Relaxed crystal structures

BaSbS (P4/nmm), relaxed in r2SCAN:
{"group": "P4/nmm", "origin": 2, "cell": {"a": 4.362, "c": 10.456}, "sites": [["Ba", "2c", 0.25, 0.25, 0.3406], ["Sb", "2a", 0.75, 0.25, 0], ["S", "2c", 0.25, 0.25, 0.6416]]}

LaSbSe (P21/m), no spin, relaxed in r2SCAN:
{"group": "P2_1/m", "cell": {"a": 4.283, "b": 4.272, "c": 9.305, "beta": 89.62}, "sites": [["La", "2e", 0.2547, 0.25, 0.2977], ["Sb", "2e", 0.7666, 0.25, 0.0012], ["Se", "2e", 0.2481, 0.25, 0.6289]]}

ThSbN (P4/nmm), relaxed in r2SCAN:
{"group": "P4/nmm", "origin": 2, "cell": {"a": 3.909, "c": 8.418}, "sites": [["Th", "2c", 0.25, 0.25, 0.3429], ["Sb", "2a", 0.75, 0.25, 0], ["N", "2c", 0.25, 0.25, 0.6038]]}

USbS (P4/nmm), relaxed in PBEsol:
{"group": "P4/nmm", "origin": 2, "cell": {"a": 3.996, "c": 8.222}, "sites": [["U", "2c", 0.25, 0.25, 0.3112], ["Sb", "2a", 0.75, 0.25, 0], ["S", "2c", 0.25, 0.25, 0.6376]]}
